Relaxed surfaces of Zr3N4 (Pnma)

Miller indices refer to the conventional cell with roughly a = 9.8 Å, b = 3.3 Å, c = 10.8 Å. A slab's termination, or an adsorbate's site, needn't be the most stable one. Unless it was free, the lattice is the bulk crystal's, which may come from another functional.

A (211) slab (64 N and 48 Zr atoms), relaxed in r2SCAN with the first 42 atoms held:
112
Lattice="11.3041 0 0 -1.9058 11.6375 0 0 0 27.8784" pbc="T T F"
Zr 6.706 5.329 11.921
Zr 7.413 2.046 12.244
Zr 10.098 3.507 12.275
Zr 1.761 1.729 12.447
N 4.174 9.47 12.428
N 4.749 6.546 12.473
Zr 8.344 11.572 12.583
Zr 0.102 10.008 12.652
N 6.177 0.473 12.807
N 5.602 3.397 12.762
Zr 8.59 8.213 12.788
Zr 0.253 6.435 12.96
Zr 2.938 7.897 12.991
Zr 3.645 4.613 13.313
N 2.572 0.008 13.843
Zr 4.446 1.147 13.787
N 6.688 8.771 13.781
N -0.05 1.636 13.891
N -0.428 4.592 13.896
N 7.272 5.728 13.906
N 1.036 8.567 13.913
N 8.362 3.071 13.966
N 2.127 5.91 13.972
N 9.826 7.045 13.982
N 9.449 10.002 13.988
N 6.826 11.63 14.036
N 2.71 2.866 14.097
Zr 4.952 10.49 14.091
Zr 5.754 7.024 14.565
Zr 6.46 3.741 14.888
Zr 9.145 5.202 14.918
Zr 0.808 3.424 15.091
N 3.797 8.241 15.117
N 3.221 11.165 15.072
Zr 9.297 1.63 15.227
Zr 1.054 0.066 15.296
N 4.649 5.092 15.406
Zr 7.637 9.908 15.432
N 5.224 2.168 15.451
Zr -0.7 8.131 15.604
Zr 1.985 9.592 15.634
Zr 2.692 6.309 15.957
Zr 10.008 3.934 7.767
N 8.987 2.418 8.452
N 8.623 5.268 8.574
N 0.376 3.403 8.69
N 8.57 8.204 8.892
N 8.294 11.528 8.921
N 0.351 6.553 9.021
Zr 7.009 6.904 9.13
Zr 7.481 3.631 9.451
Zr 8.308 0.456 9.576
N 5.162 7.711 9.611
Zr -0.251 1.607 9.804
Zr 9.823 6.642 9.829
N 5.789 4.924 9.944
Zr 9.099 9.938 9.899
N 5.114 10.592 10.07
N 6.475 1.839 10.202
Zr 1.071 4.704 10.229
Zr 1.09 8.219 10.171
Zr 4.092 6.21 10.517
Zr 4.673 2.87 10.875
N 3.117 4.298 11.14
N 7.613 7.055 11.163
Zr 5.817 8.973 11.197
N 1.68 9.91 11.181
Zr 3.424 11.153 11.162
N 0.712 0.055 11.256
N 9.309 1.411 11.262
N 0.528 2.921 11.303
N 8.165 3.959 11.297
N -0.578 5.341 11.346
N 2.081 6.895 11.288
N -0.75 8.333 11.257
N 7.764 9.896 11.41
N 3.735 1.273 11.611
N 5.663 10.364 16.268
N 1.634 1.741 16.468
N 9.976 6.297 16.533
N 10.148 3.304 16.621
N 7.318 4.743 16.59
N 1.233 7.678 16.581
N 8.87 8.716 16.575
N 0.09 10.227 16.616
N 8.686 11.583 16.622
Zr 5.975 0.484 16.716
N 7.718 1.728 16.697
Zr 3.581 2.664 16.681
N 1.785 4.583 16.715
N 6.281 7.34 16.738
Zr 4.725 8.768 17.004
Zr 5.306 5.427 17.361
Zr 8.328 6.934 17.649
Zr 8.308 3.418 17.707
N 2.923 9.799 17.676
N 4.284 1.045 17.808
N 3.609 6.713 17.934
Zr 0.3 1.699 17.979
Zr -0.425 4.996 18.049
Zr 9.65 10.031 18.074
N 4.237 3.927 18.267
Zr 1.09 11.181 18.303
Zr 1.918 8.007 18.427
Zr 2.389 4.733 18.748
N 9.047 5.084 18.857
N 1.104 0.109 18.958
N 0.828 3.433 18.986
N 9.022 8.235 19.188
N 0.775 6.369 19.304
N 0.411 9.219 19.426
Zr -0.61 7.704 20.111
